Relaxed structures from a DFT study of N2 on Se's site in free-standing monolayer 2H-WSe2

They can include metastable forms and reference structures, such as a clean host or a free molecule. Learned potentials proposed many of the starting structures, and made any amorphous part.

A slab (N2Se71W36, charge -2), relaxed in r2SCAN+rVV10:
109
Lattice="19.7951 0 0 -9.8975 17.143 0 0 0 19" pbc="T T F"
Se 0.002 1.958 7.599
Se 3.286 1.885 7.747
Se 16.512 1.884 7.748
Se -1.668 4.834 7.682
Se 1.669 4.835 7.682
Se -3.304 7.651 7.745
Se 0.001 7.676 7.727
Se 3.306 7.652 7.745
Se 6.58 1.901 7.801
Se 9.898 1.903 7.802
Se 13.217 1.901 7.8
Se 8.247 4.747 7.791
Se 11.55 4.747 7.791
Se 4.946 4.754 7.768
Se 14.851 4.754 7.767
Se 6.597 7.609 7.776
Se 9.898 7.602 7.786
Se 13.2 7.609 7.775
Se -4.948 10.485 7.776
Se -1.651 10.513 7.763
Se 1.652 10.513 7.763
Se 4.949 10.485 7.776
Se 8.239 10.455 7.786
Se 11.557 10.455 7.786
Se -6.584 13.324 7.762
Se 6.586 13.324 7.762
Se 9.898 13.278 7.778
Se -3.307 13.355 7.795
Se 0 13.361 7.785
Se 3.308 13.355 7.794
Se -4.986 16.197 7.801
Se -1.661 16.204 7.8
Se 1.662 16.203 7.8
Se 4.988 16.197 7.8
Se -8.351 16.181 7.897
Se 8.353 16.182 7.896
W -1.599 2.931 9.319
W 1.603 2.931 9.319
W 4.901 2.855 9.439
W 14.896 2.855 9.438
W -3.286 5.746 9.399
W 3.288 5.747 9.4
W 6.588 5.707 9.44
W 13.209 5.707 9.44
W 0 5.751 9.359
W 8.242 8.55 9.445
W 11.555 8.55 9.445
W -4.94 8.572 9.431
W -1.65 8.597 9.41
W 1.652 8.597 9.41
W 4.941 8.573 9.432
W -6.583 11.433 9.446
W -3.298 11.437 9.441
W 0.001 11.449 9.436
W 3.299 11.437 9.441
W 6.585 11.433 9.446
W 9.898 11.395 9.448
W 3.269 0.009 9.471
W 9.898 0.003 9.464
W 16.528 0.008 9.47
W 8.237 2.851 9.461
W 11.56 2.851 9.461
W 9.898 5.702 9.453
W 8.24 14.149 9.461
W 11.557 14.149 9.461
W -4.969 14.288 9.459
W -1.65 14.297 9.457
W 1.651 14.297 9.456
W 4.97 14.288 9.459
W -3.322 17.141 9.462
W 3.324 17.141 9.462
W 0.001 0.357 9.614
N 0.002 2.206 10.414
Se -1.616 4.775 11.038
Se 1.617 4.775 11.037
Se 3.17 1.941 11.081
Se 6.552 1.913 11.113
Se 9.899 1.907 11.124
Se 13.245 1.912 11.113
Se 16.627 1.94 11.08
Se 4.909 4.769 11.086
Se 8.235 4.759 11.115
Se 11.562 4.759 11.114
Se 14.888 4.768 11.086
Se -3.28 7.626 11.084
Se 0.001 7.626 11.055
Se 3.282 7.627 11.084
Se 6.582 7.609 11.103
Se 9.898 7.607 11.111
Se 13.214 7.609 11.102
Se -4.94 10.469 11.103
Se -1.645 10.482 11.095
Se 1.646 10.483 11.095
Se 4.941 10.469 11.103
Se 8.237 10.451 11.108
Se 11.559 10.45 11.108
Se -6.581 13.306 11.148
Se -3.304 13.338 11.112
Se 0.001 13.34 11.116
Se 3.305 13.338 11.111
Se 6.582 13.307 11.148
Se 9.898 13.266 11.131
Se -8.292 16.127 11.083
Se 8.294 16.127 11.083
Se -4.985 16.2 11.128
Se -1.661 16.198 11.124
Se 1.663 16.198 11.123
Se 4.986 16.2 11.128
N 0 1.321 11.401

A slab (N2Se71W36, charge -2, net moment 2 μB), relaxed in r2SCAN+rVV10:
109
Lattice="19.7951 0 0 -9.8975 17.143 0 0 0 19" pbc="T T F"
Se 0.028 1.889 7.09
Se 3.343 1.901 7.15
Se 6.614 1.902 7.235
Se 1.639 4.77 7.207
Se 4.949 4.762 7.24
Se -6.588 13.322 7.235
Se 9.898 13.333 7.239
Se -8.223 16.156 7.151
Se -4.921 16.175 7.213
Se 8.236 16.195 7.205
Se 9.909 1.906 7.268
Se 13.206 1.903 7.259
Se 8.249 4.761 7.262
Se 11.541 4.762 7.279
Se 14.822 4.777 7.279
Se -3.293 7.613 7.259
Se -0.013 7.588 7.269
Se 3.292 7.617 7.254
Se 6.594 7.622 7.265
Se 9.896 7.62 7.27
Se 13.195 7.625 7.28
Se -4.943 10.467 7.269
Se -1.643 10.46 7.274
Se 1.65 10.468 7.266
Se 4.948 10.477 7.266
Se 8.244 10.479 7.265
Se 11.549 10.476 7.262
Se -3.282 13.32 7.25
Se 0.012 13.327 7.262
Se 3.307 13.338 7.265
Se 6.597 13.34 7.254
Se -1.629 16.184 7.25
Se 1.668 16.194 7.274
Se 4.969 16.218 7.268
Se 16.571 1.991 7.376
Se -1.686 4.656 7.376
W 0.06 0.036 8.768
W 3.297 0.003 8.833
W 1.651 2.785 8.769
W 13.213 0.011 8.939
W 16.524 0.011 8.925
W 4.941 2.839 8.883
W 8.241 2.85 8.92
W 11.558 2.845 8.939
W 0.003 5.686 8.926
W 3.29 5.696 8.896
W 6.591 5.708 8.918
W 9.887 5.717 8.934
W 13.184 5.722 8.947
W -4.932 8.569 8.939
W -1.65 8.553 8.94
W 1.644 8.558 8.926
W 4.938 8.568 8.926
W 8.245 8.574 8.93
W 11.54 8.58 8.934
W -6.595 11.439 8.92
W -3.294 11.427 8.927
W 0.007 11.426 8.93
W 3.302 11.428 8.929
W 6.596 11.44 8.926
W 9.9 11.439 8.918
W -8.236 14.302 8.883
W -4.942 14.284 8.896
W -1.641 14.282 8.919
W 1.656 14.282 8.93
W 4.958 14.298 8.925
W 8.26 14.303 8.896
W -3.293 17.139 8.896
W 0.004 17.14 8.927
W 14.772 2.905 8.958
W 16.417 5.756 8.958
W -1.333 2.677 9.067
Se 3.224 1.882 10.514
Se 1.641 4.649 10.526
Se -4.974 16.206 10.534
Se -8.267 16.268 10.512
Se 8.341 16.254 10.526
Se 6.573 1.893 10.566
Se 9.889 1.902 10.59
Se 13.185 1.895 10.632
Se 16.504 1.941 10.581
Se -1.678 4.739 10.583
Se 4.929 4.736 10.56
Se 8.232 4.753 10.587
Se 11.529 4.761 10.602
Se 14.813 4.782 10.632
Se -3.296 7.636 10.633
Se 0.006 7.583 10.594
Se 3.288 7.587 10.582
Se 6.589 7.612 10.586
Se 9.89 7.624 10.597
Se 13.189 7.636 10.602
Se -4.95 10.487 10.59
Se -1.644 10.472 10.592
Se 1.653 10.465 10.592
Se 4.95 10.476 10.59
Se 8.249 10.489 10.586
Se 11.547 10.495 10.587
Se -3.302 13.342 10.578
Se 0.003 13.333 10.591
Se 3.311 13.337 10.591
Se -6.601 13.363 10.566
Se 6.621 13.36 10.581
Se 9.911 13.364 10.56
Se -1.658 16.19 10.578
Se 1.657 16.189 10.592
Se 4.984 16.205 10.593
N -0.416 2.145 10.85
N -0.095 1.958 11.91

A slab (N2Se71W36, charge -2), relaxed in HSE06:
109
Lattice="19.7233 0 0 -9.8616 17.0809 0 0 0 19" pbc="T T F"
Se 0.02 1.886 7.057
Se 3.298 1.916 7.139
Se 1.663 4.802 7.127
Se -8.228 16.113 7.139
Se 8.179 16.086 7.127
Se 6.583 1.9 7.204
Se 9.872 1.899 7.236
Se 13.171 1.897 7.234
Se 8.231 4.743 7.23
Se 4.946 4.753 7.199
Se -3.275 7.573 7.234
Se -0.013 7.582 7.215
Se 3.292 7.605 7.21
Se 6.582 7.594 7.223
Se 9.873 7.585 7.239
Se -4.927 10.429 7.236
Se -1.646 10.434 7.233
Se 1.639 10.441 7.218
Se 4.93 10.439 7.22
Se 8.22 10.431 7.223
Se 11.513 10.428 7.23
Se -6.572 13.277 7.204
Se -3.288 13.283 7.219
Se -0.003 13.287 7.223
Se 3.283 13.288 7.218
Se 6.565 13.274 7.21
Se 9.862 13.268 7.199
Se -4.935 16.135 7.191
Se -1.642 16.133 7.219
Se 1.646 16.137 7.233
Se 4.933 16.148 7.215
Se 16.542 1.96 7.339
Se -1.644 4.622 7.339
Se 11.519 4.738 7.253
Se 14.799 4.741 7.257
Se 13.161 7.583 7.253
W 19.642 0.01 8.717
W 1.595 2.912 8.717
W 3.252 0.02 8.807
W 4.92 2.848 8.841
W 3.287 5.689 8.849
W -8.224 14.243 8.841
W 8.222 14.237 8.849
W 6.561 0.004 8.864
W 9.856 -0.002 8.889
W 13.156 0.001 8.893
W 8.212 2.841 8.885
W 11.516 2.83 8.905
W 14.764 2.864 8.919
W 0.061 5.684 8.863
W 6.577 5.693 8.877
W 9.864 5.689 8.9
W 13.16 5.687 8.917
W 16.407 5.71 8.918
W -4.91 8.539 8.905
W -1.641 8.534 8.893
W 1.639 8.54 8.872
W 4.932 8.541 8.879
W 8.221 8.539 8.889
W 11.51 8.541 8.9
W -6.573 11.396 8.885
W -3.289 11.393 8.889
W 0.001 11.39 8.884
W 3.286 11.388 8.879
W 6.575 11.386 8.879
W 9.863 11.385 8.877
W -4.941 14.243 8.864
W -1.649 14.237 8.881
W 1.642 14.232 8.884
W 4.929 14.238 8.872
W 6.613 17.033 8.863
W -1.274 2.633 9.066
Se 3.17 1.93 10.44
Se -8.304 16.218 10.44
Se 6.537 1.897 10.526
Se 16.484 1.878 10.539
Se -1.602 4.713 10.539
Se 1.647 4.689 10.511
Se 4.918 4.731 10.515
Se 8.208 4.737 10.547
Se 0.015 7.568 10.536
Se 3.282 7.576 10.525
Se 6.57 7.587 10.542
Se -1.64 10.441 10.547
Se 1.645 10.433 10.538
Se 4.93 10.439 10.539
Se 8.22 10.444 10.542
Se 11.507 10.451 10.547
Se -6.592 13.318 10.527
Se -3.303 13.302 10.538
Se -0.005 13.288 10.543
Se 3.293 13.287 10.538
Se 6.585 13.298 10.526
Se 9.868 13.303 10.515
Se -1.666 16.137 10.538
Se 1.643 16.128 10.546
Se 4.959 16.131 10.536
Se -4.984 16.163 10.499
Se 8.268 16.157 10.511
Se 9.851 1.892 10.552
Se 13.153 1.88 10.579
Se 11.504 4.735 10.565
Se 14.801 4.74 10.586
Se -3.269 7.597 10.579
Se 9.862 7.591 10.556
Se 13.156 7.598 10.565
Se -4.931 10.45 10.552
N -0.384 2.12 10.894
N -0.065 1.936 11.943

A slab (N2Se71W36, charge -2), relaxed in HSE06:
109
Lattice="19.7233 0 0 -9.8616 17.0809 0 0 0 19" pbc="T T F"
Se 0.125 1.969 7.63
Se 3.337 1.894 7.926
Se 1.666 4.789 7.927
Se 6.594 1.893 7.989
Se 9.86 1.895 8.012
Se 13.128 1.897 8.015
Se 16.349 1.975 7.973
Se 8.228 4.747 8.011
Se 11.505 4.749 8.023
Se -1.65 4.755 7.959
Se 4.952 4.756 7.979
Se 14.778 4.777 8.011
Se -3.286 7.594 8.014
Se 0.001 7.617 7.981
Se 3.293 7.61 7.989
Se 6.582 7.598 8.011
Se 9.868 7.595 8.023
Se 13.152 7.606 8.021
Se -4.925 10.441 8.025
Se -1.644 10.443 8.016
Se 1.642 10.448 8.009
Se 4.928 10.437 8.012
Se 8.221 10.435 8.023
Se 11.52 10.433 8.021
Se -6.572 13.284 8.014
Se -3.283 13.282 8.016
Se 0 13.285 8.016
Se 3.283 13.282 8.019
Se 6.564 13.267 8.014
Se 9.883 13.255 8.011
Se 8.242 16.018 7.973
Se -8.213 16.121 7.96
Se -4.908 16.119 7.981
Se -1.636 16.125 8.009
Se 1.639 16.129 8.019
Se 4.904 16.116 7.974
W 1.606 2.824 9.501
W 0.062 0.143 9.617
W -1.489 2.828 9.617
W 4.943 2.853 9.628
W 0.004 5.705 9.61
W 3.299 5.7 9.628
W -6.562 17.079 9.61
W 6.578 -0.001 9.657
W 9.855 0.001 9.675
N 18.05 0.932 9.66
W 8.215 2.845 9.668
W 11.492 2.843 9.678
W 14.74 2.894 9.667
W -3.279 5.694 9.666
W 6.578 5.695 9.661
W 9.861 5.695 9.68
W 13.144 5.715 9.68
W -4.923 8.545 9.685
W -1.634 8.541 9.667
W 1.645 8.543 9.657
W 4.928 8.538 9.668
W 8.22 8.539 9.68
W 11.511 8.543 9.687
W -6.566 11.392 9.685
W -3.282 11.39 9.682
W 0.001 11.388 9.676
W 3.285 11.381 9.675
W 6.565 11.377 9.678
W 9.878 11.372 9.68
W -8.213 14.24 9.666
W -4.926 14.241 9.667
W -1.642 14.233 9.676
W 1.639 14.231 9.678
W 4.921 14.244 9.676
W 8.233 14.164 9.666
W 6.501 17.038 9.662
W 3.291 17.067 9.676
N 0.154 1.986 10.517
Se 3.223 1.92 11.24
Se 1.631 4.677 11.24
Se 6.552 1.9 11.316
Se 9.849 1.897 11.337
Se 13.143 1.899 11.334
Se -1.591 4.705 11.308
Se 4.918 4.737 11.299
Se 8.21 4.743 11.33
Se 11.504 4.746 11.339
Se 14.793 4.769 11.332
Se -3.268 7.581 11.334
Se 0.012 7.567 11.31
Se 3.278 7.571 11.316
Se 6.569 7.585 11.33
Se 9.861 7.591 11.342
Se 13.155 7.601 11.348
Se -4.922 10.443 11.345
Se -1.637 10.431 11.336
Se 1.642 10.428 11.331
Se 4.924 10.427 11.337
Se 8.219 10.436 11.339
Se 11.517 10.439 11.348
Se -6.574 13.307 11.335
Se -3.29 13.294 11.336
Se -0.002 13.284 11.339
Se 3.286 13.28 11.335
Se 6.573 13.279 11.334
Se 9.883 13.273 11.332
Se -1.653 16.135 11.331
Se 1.638 16.133 11.335
Se -8.226 16.197 11.308
Se -4.946 16.155 11.31
Se 16.368 1.981 11.365
Se 8.257 16.031 11.364
Se 4.914 16.122 11.37

A slab (N2Se71W36, charge -2, net moment 2 μB), relaxed in HSE06:
109
Lattice="19.7233 0 0 -9.8616 17.0809 0 0 0 19" pbc="T T F"
Se 0.036 1.877 7.069
Se 3.339 1.889 7.107
Se -8.185 16.091 7.107
Se 6.593 1.893 7.189
Se 9.872 1.897 7.218
Se 13.157 1.9 7.216
Se 4.93 4.744 7.193
Se 8.216 4.744 7.212
Se 11.494 4.745 7.23
Se 1.628 4.758 7.165
Se 14.758 4.764 7.234
Se -3.285 7.583 7.216
Se -0.017 7.555 7.227
Se 3.278 7.589 7.21
Se 6.567 7.594 7.215
Se 9.856 7.594 7.22
Se 13.143 7.601 7.23
Se -4.925 10.43 7.218
Se -1.637 10.419 7.228
Se 1.643 10.428 7.22
Se 4.928 10.439 7.218
Se 8.212 10.443 7.215
Se 11.505 10.44 7.212
Se -6.561 13.271 7.189
Se -3.268 13.269 7.202
Se 0.014 13.277 7.215
Se 3.296 13.29 7.219
Se 6.571 13.293 7.21
Se 9.862 13.286 7.193
Se -4.9 16.114 7.169
Se -1.621 16.123 7.202
Se 1.664 16.136 7.228
Se 8.199 16.137 7.164
Se 4.954 16.164 7.226
Se 16.524 1.996 7.355
Se -1.685 4.62 7.355
W 0.062 0.012 8.724
W 1.665 2.785 8.725
W 4.929 2.828 8.834
W 3.279 5.675 8.849
W -8.203 14.244 8.834
W -4.92 14.228 8.846
W 8.23 14.25 8.848
W -6.57 17.078 8.788
W -3.277 17.074 8.846
W 13.165 0.012 8.892
W 16.461 0.013 8.885
W 8.213 2.841 8.868
W 11.508 2.835 8.887
W 14.711 2.906 8.912
W 0 5.665 8.886
W 6.566 5.688 8.866
W 9.846 5.696 8.88
W 13.125 5.707 8.894
W 16.344 5.734 8.912
W -4.92 8.544 8.887
W -1.646 8.521 8.892
W 1.634 8.526 8.878
W 4.921 8.537 8.875
W 8.211 8.544 8.876
W 11.495 8.553 8.88
W -6.572 11.394 8.868
W -3.283 11.385 8.875
W 0.006 11.382 8.88
W 3.288 11.386 8.878
W 6.572 11.397 8.875
W 9.862 11.397 8.865
W -1.634 14.228 8.867
W 1.651 14.231 8.879
W 4.938 14.249 8.877
W 0.004 17.078 8.875
W -1.32 2.661 9.04
Se 3.225 1.873 10.464
Se 6.554 1.885 10.512
Se 9.851 1.894 10.536
Se 16.431 1.941 10.537
Se 1.641 4.636 10.479
Se -1.684 4.728 10.538
Se 4.914 4.718 10.507
Se 8.2 4.737 10.532
Se 11.479 4.745 10.546
Se 0.003 7.557 10.546
Se 3.277 7.56 10.527
Se 6.564 7.584 10.531
Se 9.851 7.598 10.538
Se 13.135 7.614 10.546
Se -4.933 10.45 10.536
Se -1.64 10.433 10.538
Se 1.646 10.427 10.538
Se 4.932 10.438 10.535
Se 8.219 10.451 10.531
Se 11.503 10.458 10.532
Se -6.574 13.309 10.512
Se -3.288 13.291 10.524
Se 0.003 13.283 10.536
Se 3.299 13.289 10.537
Se 6.596 13.31 10.526
Se 9.876 13.312 10.507
Se -4.949 16.142 10.482
Se -1.649 16.129 10.524
Se 1.65 16.131 10.538
Se 4.963 16.146 10.545
Se -8.228 16.198 10.463
Se 8.31 16.188 10.479
Se 13.13 1.892 10.579
Se 14.742 4.773 10.58
Se -3.292 7.611 10.579
N -0.437 2.151 10.88
N -0.129 1.972 11.931

A slab (N2Se71W36), relaxed in r2SCAN+rVV10:
109
Lattice="19.7951 0 0 -9.8975 17.143 0 0 0 19" pbc="T T F"
Se 0 1.904 6.397
Se 3.283 1.927 6.575
Se 6.594 1.911 6.637
Se 13.202 1.911 6.637
Se 16.512 1.927 6.575
Se -1.662 4.736 6.574
Se 1.662 4.736 6.574
Se 4.954 4.764 6.632
Se 14.841 4.764 6.632
Se -3.303 7.611 6.635
Se 0 7.619 6.613
Se 3.304 7.611 6.635
Se -1.652 10.474 6.64
Se 1.653 10.474 6.64
Se -6.606 13.333 6.635
Se -3.302 13.331 6.64
Se 0 13.333 6.642
Se 3.302 13.331 6.64
Se 6.607 13.333 6.636
Se 9.898 13.326 6.631
Se -8.276 16.192 6.574
Se -4.948 16.19 6.614
Se -1.649 16.193 6.641
Se 1.65 16.193 6.641
Se 4.949 16.19 6.614
Se 8.276 16.192 6.574
Se 9.898 1.91 6.653
Se 8.249 4.763 6.658
Se 11.546 4.763 6.658
Se 6.601 7.618 6.658
Se 9.898 7.618 6.664
Se 13.194 7.618 6.657
Se -4.953 10.473 6.651
Se 4.954 10.473 6.652
Se 8.249 10.473 6.657
Se 11.546 10.473 6.657
W 3.263 0.019 8.237
W 16.533 0.019 8.238
W 0 0.136 8.171
W -1.53 2.788 8.171
W 1.53 2.788 8.171
W 0 5.672 8.237
W 6.583 0.004 8.294
W 9.898 0.001 8.309
W 13.212 0.004 8.294
W 4.918 2.858 8.284
W 8.238 2.854 8.316
W 11.557 2.854 8.316
W 14.878 2.858 8.284
W 3.286 5.687 8.282
W 6.59 5.709 8.316
W 9.898 5.712 8.327
W 13.205 5.709 8.316
W 16.51 5.687 8.282
W -4.942 8.563 8.314
W -1.646 8.555 8.293
W 1.647 8.555 8.293
W 4.942 8.563 8.315
W 8.247 8.571 8.327
W 11.548 8.571 8.327
W -6.601 11.437 8.314
W -3.301 11.427 8.308
W 0 11.424 8.304
W 3.301 11.427 8.308
W 6.602 11.437 8.314
W 9.898 11.437 8.315
W -4.96 14.295 8.293
W -1.653 14.287 8.304
W 1.653 14.287 8.304
W 4.961 14.295 8.294
W 8.265 14.31 8.282
W 11.531 14.31 8.282
Se 3.171 1.906 9.893
Se 16.625 1.907 9.893
Se -1.589 4.651 9.891
Se 1.589 4.651 9.892
Se 0 7.564 9.935
Se -4.996 16.216 9.936
Se 4.997 16.217 9.936
Se -8.315 16.297 9.892
Se 8.315 16.297 9.892
Se 6.559 1.902 9.962
Se 9.898 1.902 9.977
Se 13.237 1.903 9.962
Se 4.92 4.745 9.963
Se 14.875 4.745 9.963
Se 8.238 4.755 9.985
Se 11.557 4.755 9.985
Se -3.278 7.585 9.961
Se 3.278 7.585 9.961
Se 6.588 7.613 9.984
Se 9.898 7.618 9.993
Se 13.207 7.613 9.984
Se -4.947 10.476 9.976
Se -1.647 10.461 9.964
Se 1.647 10.461 9.964
Se 4.947 10.476 9.976
Se 8.248 10.487 9.984
Se 11.548 10.487 9.984
Se -3.311 13.342 9.964
Se 0 13.332 9.967
Se 3.311 13.342 9.965
Se -6.617 13.367 9.961
Se 6.617 13.367 9.961
Se 9.898 13.366 9.962
Se -1.664 16.195 9.965
Se 1.664 16.195 9.965
N 0.006 1.688 12.177
N 0.001 2.694 12.603

A slab (N2Se71W36), relaxed in HSE06:
109
Lattice="19.7233 0 0 -9.8616 17.0809 0 0 0 19" pbc="T T F"
Se -0.001 1.896 5.928
Se 3.27 1.92 6.094
Se 16.451 1.92 6.094
Se -1.657 4.718 6.094
Se 1.655 4.718 6.094
Se -0.001 7.591 6.132
Se -8.248 16.132 6.094
Se -4.932 16.13 6.132
Se 4.93 16.13 6.132
Se 8.246 16.132 6.094
Se 6.569 1.904 6.154
Se 9.861 1.903 6.169
Se 13.152 1.904 6.154
Se 4.935 4.746 6.15
Se 8.218 4.746 6.175
Se 11.503 4.746 6.175
Se 14.786 4.747 6.15
Se -3.293 7.582 6.154
Se 3.291 7.582 6.154
Se 6.576 7.59 6.175
Se 9.861 7.59 6.182
Se 13.145 7.59 6.175
Se -4.937 10.434 6.169
Se -1.648 10.435 6.157
Se 1.645 10.435 6.157
Se 4.935 10.434 6.169
Se 8.218 10.434 6.175
Se 11.503 10.434 6.175
Se -6.584 13.284 6.154
Se -3.291 13.282 6.157
Se -0.001 13.284 6.159
Se 3.289 13.282 6.157
Se 6.582 13.284 6.154
Se 9.861 13.277 6.15
Se -1.645 16.134 6.158
Se 1.642 16.134 6.157
W -0.001 0.129 7.69
W -1.532 2.78 7.69
W 1.53 2.78 7.69
W 3.251 0.019 7.753
W 6.559 0.004 7.808
W 9.861 0 7.822
W 13.162 0.004 7.807
W 16.471 0.019 7.753
W 4.9 2.847 7.798
W 8.207 2.844 7.829
W 11.514 2.844 7.829
W 14.821 2.847 7.798
W -0.001 5.652 7.753
W 3.273 5.666 7.798
W 6.566 5.688 7.83
W 9.861 5.691 7.841
W 13.155 5.688 7.83
W 16.448 5.666 7.798
W -4.926 8.532 7.829
W -1.642 8.524 7.807
W 1.64 8.524 7.807
W 4.924 8.532 7.829
W 8.216 8.54 7.84
W 11.505 8.54 7.841
W -6.579 11.395 7.829
W -3.29 11.385 7.822
W -0.001 11.382 7.817
W 3.288 11.385 7.822
W 6.577 11.395 7.829
W 9.861 11.395 7.83
W -4.943 14.243 7.808
W -1.648 14.235 7.817
W 1.646 14.235 7.817
W 4.941 14.243 7.807
W 8.233 14.258 7.798
W 11.488 14.258 7.798
Se 3.163 1.898 9.406
Se 16.558 1.898 9.406
Se -1.585 4.636 9.406
Se 1.583 4.636 9.406
Se -0.001 7.538 9.447
Se -8.283 16.236 9.406
Se -4.978 16.157 9.447
Se 4.975 16.157 9.447
Se 8.28 16.236 9.406
Se 6.535 1.895 9.472
Se 9.861 1.895 9.486
Se 13.186 1.895 9.472
Se 4.903 4.728 9.475
Se 8.208 4.737 9.495
Se 11.513 4.737 9.495
Se 14.819 4.728 9.475
Se -3.268 7.558 9.472
Se 3.266 7.558 9.472
Se 6.563 7.585 9.495
Se 9.861 7.59 9.503
Se 13.158 7.585 9.495
Se -4.93 10.438 9.486
Se -1.642 10.423 9.475
Se 1.64 10.423 9.475
Se 4.928 10.438 9.486
Se 8.216 10.448 9.495
Se 11.505 10.448 9.495
Se -6.593 13.317 9.472
Se -3.3 13.293 9.475
Se -0.001 13.284 9.477
Se 3.297 13.293 9.475
Se 6.591 13.317 9.472
Se 9.86 13.315 9.475
Se -1.658 16.136 9.475
Se 1.656 16.136 9.475
N -0.019 1.741 12.559
N 0.156 2.685 13.072

A slab (N2Se71W36, charge +2), relaxed in HSE06:
109
Lattice="19.7233 0 0 -9.8616 17.0809 0 0 0 19" pbc="T T F"
Se 0.035 1.877 7.798
Se 6.579 1.896 7.846
Se 9.854 1.895 7.834
Se 13.125 1.889 7.828
Se 16.395 1.869 7.807
Se -1.64 4.794 7.807
Se 8.206 4.751 7.846
Se 11.488 4.75 7.828
Se 14.776 4.754 7.813
Se -3.292 7.616 7.828
Se 9.848 7.599 7.843
Se 13.135 7.603 7.827
Se -4.932 10.446 7.834
Se -1.634 10.441 7.847
Se 11.494 10.445 7.846
Se -6.571 13.281 7.846
Se -3.279 13.282 7.843
Se -4.917 16.124 7.841
Se -1.637 16.126 7.843
Se 1.646 16.122 7.847
Se 3.294 1.898 7.873
Se 1.639 4.71 7.901
Se 4.92 4.748 7.867
Se 0.013 7.606 7.854
Se 3.288 7.574 7.88
Se 6.567 7.594 7.864
Se 1.656 10.432 7.867
Se 4.936 10.435 7.873
Se 8.212 10.443 7.864
Se 0.012 13.278 7.852
Se 3.299 13.277 7.867
Se 6.59 13.293 7.88
Se 9.853 13.292 7.867
Se -8.215 16.126 7.873
Se 4.925 16.113 7.855
Se 8.245 16.152 7.901
W 9.865 0.001 9.505
W 13.148 0.001 9.508
W 16.424 0 9.514
W 4.953 2.848 9.525
W 8.222 2.848 9.505
W 11.495 2.851 9.492
W 14.771 2.853 9.479
W 18.007 2.888 9.455
W -0.006 5.704 9.514
W 3.278 5.671 9.549
W 6.571 5.692 9.524
W 9.856 5.698 9.502
W 13.14 5.699 9.484
W 16.42 5.709 9.479
W -1.646 8.54 9.508
W 1.645 8.534 9.534
W 4.931 8.535 9.537
W 8.216 8.541 9.522
W 11.498 8.543 9.502
W 14.783 8.546 9.492
W -6.574 11.383 9.505
W -3.286 11.383 9.505
W 0.005 11.384 9.519
W 3.294 11.383 9.534
W 6.579 11.39 9.537
W 9.861 11.391 9.524
W -8.208 14.214 9.525
W -4.923 14.23 9.508
W -1.636 14.229 9.509
W 1.649 14.231 9.519
W 4.937 14.235 9.534
W 8.233 14.253 9.55
W -6.548 17.065 9.52
W -3.28 17.075 9.508
W 0.069 0.033 9.562
W 1.649 2.77 9.562
N -0.381 2.117 10.567
N 0.544 1.583 11.102
Se 16.39 1.912 11.149
Se -1.678 4.777 11.149
Se 14.777 4.753 11.144
Se 3.361 1.877 11.192
Se 6.601 1.889 11.177
Se 9.866 1.9 11.166
Se 13.135 1.909 11.157
Se 1.615 4.703 11.202
Se 4.943 4.737 11.2
Se 8.226 4.743 11.174
Se 11.504 4.749 11.156
Se -3.304 7.597 11.156
Se -0.011 7.596 11.186
Se 3.285 7.582 11.201
Se 6.58 7.588 11.192
Se 9.865 7.589 11.174
Se 13.144 7.59 11.156
Se -4.931 10.433 11.166
Se -1.648 10.436 11.174
Se 1.643 10.438 11.193
Se 4.935 10.436 11.2
Se 8.224 10.435 11.192
Se 11.51 10.432 11.174
Se -6.554 13.266 11.177
Se -3.279 13.278 11.17
Se 0.002 13.284 11.18
Se 3.287 13.286 11.193
Se 6.581 13.291 11.202
Se 9.874 13.278 11.2
Se -8.163 16.079 11.192
Se -4.905 16.117 11.182
Se -1.634 16.128 11.17
Se 1.643 16.136 11.174
Se 4.922 16.139 11.187
Se 8.239 16.177 11.202
